Relaxed structures from a DFT study of these cases:
- an N dangling bond (backed by two Si) with added H near the interface of nitrided SiO2 on Si0.75Ge0.25(110) strained to Si
- an N dangling bond (backed by two Si) near the interface of nitrided SiO2 on Si0.75Ge0.25(110) strained to Si

They can include metastable forms and reference structures, such as a clean host or a free molecule. Learned potentials proposed many of the starting structures, and made any amorphous part.

A periodic cell (Ge24H5N8O68Si131, charge +1), relaxed in r2SCAN:
236
Lattice="10.8886 0 0 0 11.5491 0 -0.7137 -0.4219 31.6983" pbc="T T T"
Si 1.251 7.72 0.535
Si 2.366 5.564 0.659
Si 7.723 1.762 0.816
Si 2.788 9.474 0.843
Si 7.949 5.569 0.942
Si 6.611 7.498 0.925
Si 1.215 11.293 0.927
Si 2.304 1.85 1.009
Si 0.892 3.739 0.96
Si 6.496 11.357 0.958
Si 6.525 3.719 1.094
Si 7.884 9.454 1.059
Ge 10.763 7.588 2.646
Si 9.259 1.753 2.68
Si 3.656 5.667 2.722
Si 9.292 5.683 2.848
Ge 5.198 7.49 2.847
Si 3.704 1.749 2.915
Ge 5.059 3.726 2.934
Si 10.552 3.713 2.915
Si 3.874 9.482 2.893
Si 9.317 9.505 2.898
Si 5.141 11.414 2.881
Si 10.704 11.399 2.857
Si 7.906 1.779 4.656
Si 2.45 5.644 4.734
Si 1.092 7.558 4.738
Si 1.085 3.743 4.781
Si 6.57 3.733 4.79
Si 7.94 5.654 4.777
Si 6.542 7.533 4.821
Ge 2.477 9.477 4.814
Ge 7.919 9.482 4.825
Si 1.051 11.405 4.841
Si 6.524 11.449 4.779
Ge 2.43 1.772 4.893
Ge 9.236 1.776 6.67
Si 5.257 3.745 6.738
Si 3.852 5.647 6.655
Si 9.277 5.688 6.71
Si 5.21 7.563 6.747
Si 10.649 7.579 6.697
Ge 3.877 1.809 6.832
Ge 10.658 3.735 6.755
Si 3.868 9.501 6.766
Si 9.27 9.487 6.796
Si 5.251 11.395 6.766
Si 10.625 11.379 6.758
Ge 2.505 5.65 8.638
Si 1.114 7.607 8.642
Si 7.929 1.786 8.681
Si 1.129 3.711 8.715
Si 6.575 3.714 8.667
Ge 7.938 5.659 8.677
Si 6.545 7.61 8.696
Si 2.523 9.475 8.691
Si 7.947 9.492 8.734
Ge 1.125 11.426 8.704
Si 6.587 11.42 8.705
Si 2.503 1.812 8.777
Si 9.297 1.797 10.611
Si -0.191 3.68 10.646
Ge 5.227 3.728 10.634
Si 3.87 5.697 10.594
Si -0.174 7.625 10.625
Si 5.232 7.589 10.639
Si 3.832 9.479 10.649
Si -0.223 -0.125 10.676
Ge 5.222 -0.136 10.688
Si 3.823 1.812 10.712
Ge 9.355 5.669 10.657
Si 9.312 9.516 10.66
Si 7.955 1.794 12.546
Ge 2.498 5.67 12.535
Si 1.171 -0.114 12.581
Si 1.147 3.7 12.575
Si 6.598 3.703 12.58
Ge 7.95 5.662 12.646
Si 1.127 7.64 12.589
Si 6.559 7.608 12.58
Si 2.535 9.516 12.604
Ge 7.975 9.512 12.649
Si 6.586 -0.084 12.669
Si 2.532 1.786 12.676
Ge 9.297 1.816 14.515
Si -0.215 3.748 14.477
Si 5.25 3.67 14.485
Ge 3.942 5.669 14.496
Si -0.195 7.601 14.543
Si 5.282 7.649 14.53
Si 3.92 9.573 14.522
Ge -0.148 -0.144 14.564
Si 3.874 1.778 14.642
Si 9.352 5.682 14.583
Si 9.331 9.511 14.633
Si 5.311 -0.106 14.665
Si 1.13 3.736 16.363
Si 6.562 3.708 16.39
Si 2.522 5.603 16.378
Ge 1.305 7.643 16.406
Si 6.698 7.69 16.407
Ge 7.939 5.653 16.522
Si 2.627 9.607 16.464
Si 1.137 -0.112 16.574
Si 2.468 1.823 16.564
Ge 7.969 1.797 16.556
Si 8.11 9.539 16.646
Si 6.603 -0.172 16.698
Si 3.96 5.67 18.175
Si 5.283 7.586 18.215
Si 5.263 3.74 18.304
Si -0.116 3.804 18.32
Si 9.469 5.736 18.334
Si 0.036 7.538 18.376
Si 3.778 1.821 18.523
Si 9.382 1.9 18.473
Si 3.847 9.411 18.472
Si 5.123 -0.083 18.616
Si -0.192 -0.041 18.565
Si 9.521 9.419 18.613
O 1.019 4.028 19.502
O 6.413 4.084 19.457
O 3.253 5.864 19.635
O 6.079 7.464 19.638
O 2.778 8.934 19.628
H 8.506 1.941 19.675
O 0.809 0.269 19.822
O 9.114 5.965 19.942
N 0.703 7.143 19.965
O 8.675 9.055 19.969
O 5.679 0.412 20.124
N 3.229 1.443 20.177
Si 1.903 8.115 20.756
Si 1.711 1.083 20.896
Si 10.351 6.388 20.962
Si 4.703 1.329 21.124
Si 1.129 3.966 21.139
Si 6.128 4.092 21.076
Si 3.53 5.714 21.237
Si 6.009 7.177 21.236
O 5.087 2.891 21.266
O 0.934 2.396 21.469
N 5.284 5.589 21.494
Si 8.627 8.522 21.52
O 2.612 4.437 21.636
O 1.172 9.292 21.599
O 7.5 7.386 21.747
O 7.509 3.637 21.796
N -0.116 4.955 21.806
N 2.888 7.193 21.875
O 9.918 7.623 21.918
O 5.196 8.351 21.993
O 1.988 0.167 22.174
O 8.434 0.986 22.445
O 8.445 9.844 22.381
O 4.754 0.77 22.613
Si 1.771 10.245 22.772
Si 7.988 2.505 22.907
Si 3.888 8.174 22.937
O 3.191 9.598 23.178
Si 8.201 11.14 23.308
Si 10.12 4.597 23.383
O 9.342 3.171 23.508
O 6.684 2.245 23.84
O 9.056 5.722 23.844
O 6.695 11.17 23.867
Si 5.696 0.913 23.974
O 0.759 10.309 23.988
O 0.582 4.583 24.277
O 4.298 7.581 24.372
O 9.206 10.99 24.551
O 6.793 6.879 24.723
H 2.809 -0.023 25.065
Si 8.194 6.177 25.156
Si -0.241 10.648 25.189
O 4.845 0.979 25.284
Si 5.375 7.085 25.484
Si 0.979 5.245 25.693
O 0.81 6.875 25.67
O 9.061 7.294 25.929
O 0.174 0.429 26.023
H 7.909 5.011 25.999
O 4.863 5.664 26.005
O 2.446 4.725 26.114
Si 3.717 -0.028 26.22
O -0.259 9.34 26.154
Si -0.367 7.75 26.416
O 4.922 10.443 26.563
O -0.197 4.735 26.695
O 5.531 7.978 26.817
Si 3.877 4.8 26.906
O 4.707 3.43 27.128
O 2.508 10.487 27.069
Si -0.358 0.802 27.506
O 3.65 1.074 27.463
O 9.049 0.132 27.592
Si 5.537 9.405 27.58
O -0.46 2.382 27.798
O 7.08 9.833 27.86
O -0.266 7.411 28
Si -0.171 3.937 28.084
Si 4.489 2.211 28.17
O 3.556 5.454 28.372
Si 1.85 10.637 28.489
O 0.642 0.17 28.607
Si 8.241 10.676 28.556
O 1.267 4.187 28.749
O 5.791 1.664 29.009
O 1.305 9.208 29.04
O 9.635 4.571 29.116
O 4.785 9.277 29.059
O 9.288 9.629 29.22
O 3.533 2.867 29.292
Si 0.583 7.811 29.299
Si 2.318 5.232 29.392
O 1.679 6.685 29.638
O 2.911 11.047 29.693
O 7.666 0.037 29.772
O 7.984 2.754 29.797
Si 7.022 1.486 30.062
Si 3.999 10.002 30.275
Si 8.945 3.891 30.397
H 2.796 0.984 30.759
N -0.311 7.889 30.797
Si 9.558 9.278 30.763
Si 3.448 3.134 30.856
N 2.635 4.652 30.997
O 5.006 10.87 31.208
O 8.141 5.005 31.264
O 3.205 9.014 31.328
O 10.054 3.192 31.363
O 4.957 3.368 31.4
H 5.052 7.082 31.399
O 8.134 8.97 31.442
N 2.72 1.727 31.46
O -0.637 10.575 31.471

A periodic cell (Ge24H5N8O68Si131, charge -1), relaxed in r2SCAN:
236
Lattice="10.8886 0 0 0 11.5491 0 -0.7137 -0.4219 31.6983" pbc="T T T"
Si 1.257 7.719 0.559
Si 2.365 5.569 0.677
Si 7.715 1.765 0.83
Si 6.625 7.495 0.939
Si 2.784 9.476 0.861
Si 1.226 11.295 0.941
Si 2.312 1.851 1.028
Si 0.907 3.736 0.984
Si 7.95 5.565 0.958
Si 6.5 11.347 0.97
Si 6.523 3.719 1.112
Si 7.891 9.458 1.071
Si 9.269 1.748 2.69
Si 3.663 5.668 2.737
Ge 10.762 7.587 2.663
Si 3.717 1.739 2.927
Ge 5.054 3.731 2.946
Si 10.553 3.716 2.929
Si 9.294 5.676 2.863
Ge 5.204 7.494 2.86
Si 3.887 9.475 2.9
Si 9.325 9.5 2.906
Si 5.146 11.415 2.886
Si 10.706 11.403 2.864
Si 7.906 1.783 4.658
Si 2.448 5.65 4.747
Si 1.095 3.735 4.794
Si 6.575 3.73 4.799
Si 7.94 5.659 4.794
Si 6.549 7.526 4.834
Si 1.099 7.553 4.755
Ge 2.478 9.483 4.819
Ge 7.92 9.484 4.834
Si 1.059 11.399 4.847
Si 6.534 11.442 4.783
Ge 2.432 1.777 4.896
Ge 9.241 1.775 6.673
Si 5.261 3.748 6.744
Si 3.861 5.641 6.664
Si 9.286 5.682 6.722
Si 10.646 7.588 6.708
Ge 3.884 1.803 6.837
Ge 10.66 3.744 6.761
Si 5.208 7.568 6.755
Si 3.874 9.497 6.769
Si 9.274 9.484 6.802
Si 5.253 11.399 6.767
Si 10.623 11.386 6.758
Ge 2.504 5.656 8.643
Si 1.121 7.604 8.646
Si 7.927 1.792 8.68
Si 1.134 3.705 8.72
Si 6.58 3.71 8.676
Ge 7.937 5.666 8.683
Si 6.55 7.604 8.7
Si 2.521 9.483 8.691
Si 7.943 9.498 8.736
Ge 1.128 11.423 8.704
Si 6.593 11.416 8.707
Si 2.502 1.819 8.776
Si 9.3 1.795 10.611
Si -0.193 3.687 10.646
Ge 5.224 3.736 10.634
Si 3.873 5.693 10.597
Si -0.176 7.633 10.624
Si 5.227 7.596 10.637
Si 3.837 9.476 10.645
Si -0.225 -0.118 10.671
Ge 5.218 -0.127 10.683
Si 3.826 1.809 10.709
Ge 9.361 5.667 10.659
Si 9.315 9.514 10.657
Si 7.951 1.801 12.541
Ge 2.491 5.679 12.533
Si 1.174 -0.118 12.575
Si 1.149 3.697 12.575
Si 6.601 3.699 12.577
Ge 7.944 5.671 12.642
Si 1.126 7.64 12.587
Si 6.558 7.607 12.576
Si 2.533 9.523 12.597
Ge 7.971 9.52 12.644
Si 6.588 -0.086 12.663
Si 2.53 1.792 12.669
Ge 9.3 1.812 14.507
Si 5.248 3.678 14.477
Si -0.22 3.756 14.469
Ge 3.945 5.667 14.488
Si -0.205 7.612 14.537
Si 5.275 7.658 14.522
Si 3.917 9.573 14.519
Ge -0.152 -0.136 14.554
Si 3.878 1.778 14.635
Si 9.354 5.681 14.574
Si 9.331 9.511 14.624
Si 5.308 -0.101 14.658
Si 1.134 3.739 16.352
Si 6.56 3.707 16.387
Si 2.519 5.615 16.369
Ge 1.303 7.642 16.396
Si 6.696 7.688 16.398
Si 2.462 1.833 16.55
Ge 7.959 1.806 16.542
Ge 7.933 5.661 16.51
Si 2.62 9.613 16.461
Si 1.139 -0.112 16.565
Si 8.101 9.546 16.635
Si 6.606 -0.175 16.691
Si 3.962 5.67 18.162
Si 5.273 7.588 18.2
Si 5.244 3.743 18.291
Si -0.122 3.813 18.301
Si 9.468 5.739 18.319
Si 0.025 7.549 18.359
Si -0.199 -0.032 18.549
Si 3.782 1.81 18.504
Si 9.383 1.905 18.454
Si 3.853 9.41 18.462
Si 5.115 -0.08 18.602
Si 9.52 9.425 18.597
O 1.014 4.024 19.494
O 6.402 4.068 19.453
O 3.249 5.883 19.627
O 6.079 7.455 19.626
O 2.779 8.952 19.634
H 8.516 1.962 19.662
O 0.797 0.27 19.822
O 9.111 5.972 19.935
N 0.701 7.147 19.955
O 8.67 9.07 19.965
O 5.669 0.404 20.127
N 3.222 1.451 20.176
Si 1.9 8.118 20.74
Si 1.706 1.087 20.884
Si 10.35 6.393 20.945
Si 4.694 1.326 21.114
Si 1.126 3.966 21.124
Si 6.119 4.087 21.063
Si 3.525 5.719 21.221
Si 6.006 7.174 21.218
O 5.087 2.886 21.285
O 0.931 2.399 21.472
N 5.279 5.588 21.489
Si 8.624 8.522 21.503
O 2.607 4.442 21.627
O 1.165 9.286 21.6
O 7.494 7.392 21.742
O 7.505 3.643 21.792
N -0.116 4.961 21.8
N 2.881 7.195 21.87
O 9.911 7.621 21.911
O 5.194 8.347 21.986
O 1.976 0.17 22.169
O 8.435 0.987 22.439
O 8.446 9.838 22.383
O 4.747 0.768 22.61
Si 1.768 10.246 22.76
Si 7.985 2.508 22.893
Si 3.883 8.174 22.922
O 3.191 9.601 23.17
Si 8.202 11.138 23.298
Si 10.117 4.601 23.369
O 9.338 3.174 23.499
O 6.686 2.243 23.833
O 9.049 5.722 23.84
O 6.697 11.17 23.86
Si 5.694 0.912 23.961
O 0.767 10.308 23.99
O 0.57 4.585 24.281
O 4.293 7.588 24.366
O 9.208 10.992 24.543
O 6.784 6.875 24.726
H 2.82 -0.015 25.07
Si 8.187 6.173 25.149
Si -0.242 10.644 25.182
O 4.857 0.979 25.283
Si 5.363 7.088 25.481
Si 0.969 5.238 25.7
O 0.802 6.868 25.684
O 9.052 7.29 25.927
O 0.171 0.421 26.023
H 7.904 5.006 25.991
O 4.847 5.668 26.003
O 2.439 4.718 26.114
O -0.266 9.334 26.146
Si 3.729 -0.022 26.226
Si -0.378 7.746 26.425
O 4.936 10.451 26.573
O -0.203 4.724 26.703
O 5.521 7.981 26.814
Si 3.87 4.798 26.91
O 4.707 3.433 27.131
O 2.518 10.492 27.066
Si -0.36 0.789 27.508
O 3.666 1.08 27.468
O 9.049 0.118 27.595
Si 5.539 9.403 27.59
O -0.461 2.37 27.795
O 7.088 9.814 27.866
O -0.291 7.414 28.007
Si -0.171 3.924 28.095
Si 4.501 2.217 28.185
O 3.551 5.449 28.373
Si 1.857 10.627 28.488
O 0.646 0.159 28.602
Si 8.242 10.667 28.569
O 1.275 4.167 28.742
O 5.806 1.675 29.013
O 1.31 9.191 29.011
O 9.641 4.558 29.128
O 4.785 9.272 29.064
O 9.296 9.629 29.231
O 3.543 2.871 29.302
Si 0.574 7.806 29.305
Si 2.314 5.219 29.4
O 1.665 6.67 29.613
O 2.914 11.036 29.69
O 7.655 0.028 29.772
O 8.01 2.732 29.802
Si 7.027 1.482 30.089
Si 3.997 9.992 30.29
Si 8.957 3.876 30.418
H 2.806 0.983 30.771
N -0.301 7.893 30.805
Si 9.569 9.282 30.78
Si 3.451 3.135 30.872
N 2.63 4.651 31.002
O 5.002 10.863 31.215
O 8.142 4.986 31.273
O 3.192 9.004 31.325
O 10.078 3.187 31.371
O 4.959 3.375 31.407
H 5.066 7.093 31.412
O 8.143 8.972 31.448
N 2.721 1.728 31.465
O -0.624 10.585 31.471

A periodic cell (Ge24H5N8O68Si131, net moment 1 μB), relaxed in r2SCAN:
236
Lattice="10.8886 0 0 0 11.5491 0 -0.7137 -0.4219 31.6983" pbc="T T T"
Si 1.256 7.72 0.547
Si 2.365 5.567 0.668
Si 7.719 1.764 0.823
Si 6.618 7.497 0.932
Si 2.786 9.476 0.852
Si 1.222 11.295 0.933
Si 2.307 1.852 1.019
Si 0.899 3.738 0.972
Si 7.949 5.568 0.95
Si 6.499 11.352 0.964
Si 6.524 3.719 1.104
Si 7.888 9.457 1.065
Si 9.265 1.751 2.685
Si 3.659 5.669 2.729
Ge 10.763 7.588 2.654
Si 3.71 1.744 2.922
Ge 5.055 3.729 2.94
Si 10.552 3.716 2.922
Si 9.293 5.68 2.856
Ge 5.201 7.493 2.853
Si 3.881 9.479 2.896
Si 9.322 9.503 2.902
Si 5.144 11.415 2.883
Si 10.705 11.402 2.86
Si 7.906 1.781 4.656
Si 2.449 5.648 4.74
Si 1.095 7.556 4.746
Si 1.09 3.74 4.787
Si 6.572 3.732 4.793
Si 7.941 5.657 4.785
Si 6.545 7.53 4.827
Ge 2.478 9.481 4.816
Ge 7.92 9.484 4.829
Si 1.055 11.403 4.844
Si 6.53 11.446 4.78
Ge 2.431 1.775 4.895
Ge 9.238 1.776 6.671
Si 5.259 3.747 6.74
Si 3.857 5.645 6.659
Si 9.282 5.686 6.716
Si 10.647 7.584 6.702
Ge 3.88 1.807 6.834
Ge 10.659 3.74 6.758
Si 5.209 7.566 6.75
Si 3.87 9.5 6.767
Si 9.272 9.486 6.799
Si 5.252 11.397 6.766
Si 10.624 11.383 6.758
Ge 2.505 5.653 8.641
Si 1.117 7.606 8.644
Si 7.928 1.789 8.68
Si 1.131 3.709 8.717
Si 6.578 3.712 8.671
Ge 7.938 5.662 8.68
Si 6.547 7.607 8.698
Si 2.522 9.479 8.691
Si 7.945 9.495 8.735
Ge 1.126 11.425 8.704
Si 6.589 11.419 8.706
Si 2.503 1.815 8.776
Si 9.298 1.796 10.611
Si -0.192 3.683 10.646
Ge 5.226 3.732 10.634
Si 3.871 5.695 10.595
Si -0.175 7.629 10.624
Si 5.229 7.592 10.638
Si 3.834 9.478 10.647
Si -0.224 -0.122 10.674
Ge 5.22 -0.132 10.685
Si 3.825 1.811 10.71
Ge 9.358 5.668 10.658
Si 9.313 9.516 10.659
Si 7.953 1.797 12.544
Ge 2.495 5.675 12.534
Si 1.172 -0.116 12.578
Si 1.148 3.699 12.575
Si 6.599 3.701 12.579
Ge 7.947 5.666 12.644
Si 1.126 7.64 12.589
Si 6.558 7.608 12.578
Si 2.534 9.519 12.601
Ge 7.973 9.516 12.647
Si 6.586 -0.085 12.666
Si 2.531 1.788 12.673
Ge 9.298 1.814 14.511
Si 5.249 3.674 14.481
Si -0.218 3.751 14.473
Ge 3.944 5.668 14.492
Si -0.2 7.606 14.54
Si 5.278 7.654 14.526
Si 3.918 9.573 14.521
Ge -0.15 -0.14 14.559
Si 3.876 1.778 14.639
Si 9.353 5.682 14.579
Si 9.331 9.511 14.629
Si 5.309 -0.104 14.662
Si 1.132 3.737 16.358
Si 6.561 3.707 16.389
Si 2.52 5.609 16.374
Ge 1.304 7.642 16.401
Si 6.697 7.688 16.403
Ge 7.963 1.801 16.549
Ge 7.935 5.657 16.516
Si 2.623 9.61 16.463
Si 1.138 -0.113 16.569
Si 2.464 1.828 16.557
Si 8.105 9.542 16.641
Si 6.604 -0.174 16.695
Si 3.961 5.669 18.169
Si 5.277 7.587 18.207
Si 5.252 3.741 18.297
Si -0.119 3.809 18.31
Si 9.468 5.737 18.327
Si 0.029 7.543 18.368
Si 3.78 1.814 18.513
Si 9.382 1.902 18.463
Si 3.85 9.41 18.468
Si 5.118 -0.082 18.609
Si -0.196 -0.037 18.557
Si 9.521 9.422 18.605
O 1.016 4.025 19.498
O 6.407 4.075 19.454
O 3.25 5.874 19.631
O 6.08 7.459 19.631
O 2.777 8.943 19.631
H 8.511 1.951 19.669
O 0.803 0.27 19.821
O 9.112 5.968 19.939
N 0.701 7.144 19.96
O 8.672 9.064 19.967
O 5.673 0.407 20.125
N 3.225 1.446 20.176
Si 1.9 8.116 20.748
Si 1.708 1.084 20.889
Si 10.35 6.39 20.953
Si 4.698 1.327 21.118
Si 1.127 3.966 21.131
Si 6.123 4.089 21.069
Si 3.527 5.716 21.228
Si 6.008 7.175 21.226
O 5.087 2.888 21.275
O 0.932 2.397 21.471
N 5.281 5.588 21.49
Si 8.625 8.522 21.512
O 2.609 4.439 21.631
O 1.168 9.289 21.599
O 7.497 7.389 21.744
O 7.507 3.639 21.793
N -0.116 4.958 21.803
N 2.884 7.194 21.872
O 9.914 7.622 21.914
O 5.194 8.349 21.988
O 1.982 0.168 22.171
O 8.435 0.986 22.442
O 8.445 9.841 22.383
O 4.751 0.768 22.611
Si 1.769 10.245 22.765
Si 7.987 2.506 22.9
Si 3.885 8.173 22.929
O 3.19 9.599 23.174
Si 8.201 11.139 23.304
Si 10.119 4.599 23.376
O 9.34 3.173 23.503
O 6.685 2.244 23.837
O 9.052 5.723 23.842
O 6.696 11.17 23.864
Si 5.694 0.913 23.967
O 0.762 10.308 23.988
O 0.576 4.584 24.28
O 4.296 7.584 24.368
O 9.207 10.991 24.548
O 6.789 6.878 24.724
H 2.817 -0.021 25.066
Si 8.191 6.175 25.152
Si -0.242 10.646 25.185
O 4.85 0.98 25.283
Si 5.369 7.087 25.482
Si 0.974 5.242 25.697
O 0.807 6.871 25.677
O 9.057 7.292 25.928
O 0.174 0.425 26.022
H 7.906 5.009 25.994
O 4.856 5.667 26.006
O 2.443 4.721 26.114
Si 3.723 -0.025 26.224
O -0.261 9.337 26.15
Si -0.371 7.747 26.421
O 4.931 10.451 26.571
O -0.198 4.729 26.7
O 5.526 7.982 26.814
Si 3.874 4.799 26.909
O 4.709 3.432 27.13
O 2.514 10.489 27.067
Si -0.358 0.795 27.507
O 3.655 1.079 27.464
O 9.05 0.124 27.592
Si 5.538 9.405 27.586
O -0.461 2.376 27.796
O 7.085 9.823 27.865
O -0.278 7.413 28.004
Si -0.17 3.929 28.09
Si 4.495 2.214 28.177
O 3.553 5.451 28.373
Si 1.854 10.632 28.488
O 0.645 0.164 28.604
Si 8.243 10.671 28.563
O 1.271 4.176 28.747
O 5.797 1.666 29.012
O 1.31 9.199 29.026
O 9.638 4.563 29.122
O 4.785 9.273 29.062
O 9.294 9.629 29.226
O 3.538 2.868 29.298
Si 0.579 7.808 29.302
Si 2.317 5.225 29.397
O 1.672 6.677 29.626
O 2.914 11.041 29.691
O 7.664 0.034 29.772
O 7.993 2.745 29.799
Si 7.024 1.484 30.076
Si 3.999 9.996 30.283
Si 8.95 3.883 30.408
H 2.801 0.982 30.768
N -0.305 7.891 30.802
Si 9.564 9.28 30.772
Si 3.45 3.134 30.865
N 2.634 4.651 31
O 5.005 10.866 31.211
O 8.141 4.996 31.269
O 3.2 9.01 31.327
O 10.064 3.188 31.367
O 4.958 3.371 31.404
H 5.06 7.089 31.406
O 8.139 8.97 31.445
N 2.72 1.728 31.464
O -0.631 10.58 31.472

A periodic cell (Ge24H5N8O68Si131, charge -1), relaxed in r2SCAN:
236
Lattice="10.8886 0 0 0 11.5491 0 -0.7137 -0.4219 31.6983" pbc="T T T"
Si 1.338 7.846 0.533
Si 2.413 5.681 0.682
Si 7.781 1.83 0.833
Si 6.681 7.591 0.934
Si 2.848 9.592 0.868
Si 6.555 11.42 0.948
Si 2.373 1.963 1.027
Si 0.958 3.846 1.017
Si 7.997 5.661 0.976
Si 7.974 9.548 1.006
Si 1.298 11.418 1.024
Si 6.588 3.792 1.117
Ge 10.81 7.668 2.638
Si 9.317 1.824 2.707
Si 3.723 5.752 2.737
Si 3.792 1.826 2.913
Si 9.337 5.756 2.881
Ge 5.263 7.581 2.86
Si 3.95 9.561 2.903
Si 9.372 9.578 2.88
Si 5.214 11.492 2.88
Si 10.752 11.483 2.915
Ge 5.125 3.817 2.958
Si 10.596 3.796 2.953
Si 7.949 1.846 4.67
Si 2.492 5.714 4.741
Si 1.137 7.616 4.741
Si 6.582 -0.045 4.785
Si 1.14 3.798 4.806
Si 6.623 3.795 4.821
Si 7.984 5.724 4.809
Si 6.591 7.59 4.84
Ge 2.519 9.544 4.813
Ge 7.965 9.546 4.815
Ge 2.481 1.84 4.878
Si 1.106 11.463 4.881
Ge 9.275 1.821 6.684
Si 3.89 5.688 6.666
Si 9.323 5.728 6.733
Si 10.681 7.633 6.7
Ge 3.915 1.846 6.831
Si 5.289 3.794 6.752
Ge 10.695 3.789 6.768
Si 5.237 7.614 6.753
Si 3.902 9.54 6.769
Si 9.307 9.528 6.793
Si 5.283 11.442 6.761
Si 10.655 11.432 6.777
Ge 2.523 5.683 8.641
Si 1.14 7.63 8.646
Ge 1.149 -0.1 8.721
Si 6.612 -0.108 8.703
Si 7.944 1.819 8.682
Si 1.156 3.731 8.727
Si 6.599 3.738 8.686
Ge 7.957 5.693 8.685
Si 6.57 7.63 8.699
Si 2.54 9.509 8.689
Si 7.964 9.524 8.726
Si 2.523 1.844 8.77
Si 9.306 1.804 10.616
Si -0.185 3.694 10.646
Ge 5.232 3.745 10.64
Si 3.882 5.702 10.598
Si -0.169 7.641 10.621
Si 5.235 7.605 10.629
Si 3.845 9.483 10.645
Si -0.22 -0.11 10.678
Ge 5.226 -0.12 10.672
Si 3.836 1.816 10.706
Ge 9.37 5.674 10.664
Si 9.323 9.521 10.655
Si 7.948 1.79 12.542
Ge 2.488 5.671 12.528
Si 1.168 -0.128 12.582
Si 1.147 3.688 12.576
Si 6.597 3.689 12.589
Ge 7.939 5.661 12.641
Si 1.121 7.629 12.59
Si 6.554 7.596 12.568
Si 2.527 9.512 12.591
Ge 7.967 9.508 12.638
Si 6.584 -0.098 12.654
Si 2.526 1.781 12.661
Ge 9.289 1.784 14.51
Si -0.237 3.73 14.463
Si 5.231 3.652 14.485
Ge 3.928 5.641 14.488
Si -0.218 7.581 14.539
Si 5.257 7.63 14.503
Si 3.899 9.543 14.514
Ge -0.167 -0.17 14.557
Si 5.291 -0.13 14.638
Si 3.861 1.749 14.629
Si 9.336 5.652 14.577
Si 9.316 9.479 14.625
Si 1.102 3.702 16.349
Si 6.524 3.663 16.407
Si 2.494 5.571 16.367
Ge 1.273 7.596 16.412
Si 6.672 7.646 16.374
Si 2.413 1.786 16.525
Ge 7.933 1.768 16.537
Ge 7.9 5.616 16.508
Si 2.607 9.559 16.464
Si 1.113 -0.172 16.572
Si 8.077 9.497 16.635
Si 6.588 -0.219 16.659
Si 3.928 5.602 18.165
Si 5.262 7.503 18.179
Si 5.191 3.659 18.31
Si -0.157 3.756 18.298
Si 9.42 5.671 18.326
Si 9.351 1.846 18.45
Si -0.022 7.475 18.372
Si -0.247 -0.102 18.547
Si 5.08 -0.138 18.54
Si 3.711 1.726 18.474
Si 3.84 9.327 18.465
Si 9.476 9.354 18.614
O 6.322 3.94 19.512
O 0.965 3.972 19.503
O 3.21 5.844 19.625
O 6.128 7.297 19.566
O 2.731 8.864 19.603
H 8.492 1.912 19.665
O 0.72 0.196 19.839
O 9.061 5.883 19.946
O 5.665 0.408 20.034
N 0.648 7.05 19.966
O 8.628 9.001 19.988
N 3.156 1.323 20.15
Si 1.844 8.047 20.718
Si 1.639 1.003 20.895
Si 4.644 1.24 21.041
Si 10.296 6.297 20.965
Si 1.072 3.903 21.132
Si 5.998 3.997 21.112
Si 3.461 5.678 21.222
Si 5.974 7.095 21.162
O 4.95 2.802 21.341
O 0.896 2.335 21.47
N 5.21 5.531 21.495
Si 8.581 8.437 21.523
O 1.095 9.232 21.533
O 2.546 4.402 21.628
N -0.186 4.859 21.828
O 7.43 7.323 21.766
O 5.127 8.325 21.799
O 7.337 3.543 21.913
N 2.829 7.155 21.873
O 9.86 7.528 21.926
O 1.837 0.112 22.214
O 8.421 9.747 22.416
O 4.741 0.547 22.479
O 8.28 0.894 22.486
Si 1.673 10.151 22.736
Si 3.876 8.185 22.826
Si 7.831 2.396 22.987
O 3.157 9.597 23.068
Si 8.171 11.033 23.343
Si 10.064 4.462 23.405
O 9.196 3.075 23.553
Si 5.582 0.649 23.866
O 6.501 2.035 23.911
O 9.047 5.631 23.89
O 6.652 10.979 23.927
O 0.724 10.05 23.995
O 0.537 4.359 24.285
O 4.407 7.712 24.265
O 9.234 10.98 24.537
O 6.836 6.884 24.796
O 4.459 0.479 25.006
Si 8.043 5.853 25.163
Si -0.379 10.184 25.172
Si 5.397 7.238 25.454
H 7.468 4.568 25.577
O 10.075 8.68 25.599
Si 0.948 4.92 25.751
O 0.69 6.529 25.822
O 4.74 5.903 26.026
O 2.496 4.558 26.105
H 0.041 1.683 26.158
O 8.917 6.495 26.351
Si -0.594 7.335 26.449
O 0.208 10.933 26.422
Si 4.128 0.034 26.529
O -0.163 4.271 26.72
O 5.546 8.278 26.685
O 2.851 10.637 26.84
Si 3.878 4.906 26.917
O 5.442 10.855 27.09
O 4.905 3.671 27.194
Si -0.227 0.844 27.347
O 3.883 1.368 27.368
O 9.081 0.256 27.511
Si 5.838 9.45 27.761
O -0.359 7.516 28.032
O 7.417 9.634 28.022
Si 4.665 2.451 28.238
Si -0.155 3.778 28.258
Si 1.994 10.699 28.251
O 0.967 0.36 28.436
O -0.524 2.247 28.36
O 3.516 5.57 28.351
Si 8.435 10.791 28.547
O 1.468 9.223 28.667
O 1.307 4.228 28.783
O 5.894 1.814 29.065
O 9.718 4.674 29.186
Si 0.632 7.955 29.216
O 5.006 9.207 29.165
O 3.618 3.022 29.299
O 9.595 9.915 29.267
Si 2.302 5.322 29.401
O 3.118 11.019 29.436
O 1.662 6.777 29.586
O 7.714 0.122 29.713
O 7.994 2.915 29.9
Si 7.136 1.574 30.109
Si 4.095 10.031 30.25
Si 9.011 4.017 30.467
H 2.724 1.122 30.658
N -0.136 8.123 30.777
Si 9.692 9.469 30.802
Si 3.473 3.247 30.873
N 2.671 4.773 31.004
O 5.024 10.953 31.209
O 8.227 5.158 31.317
O 3.193 9.121 31.274
N 2.711 1.824 31.397
O 10.093 3.295 31.443
H 5.104 7.166 31.42
O 8.237 9.082 31.382
O 4.965 3.451 31.455
O -0.599 10.75 31.602
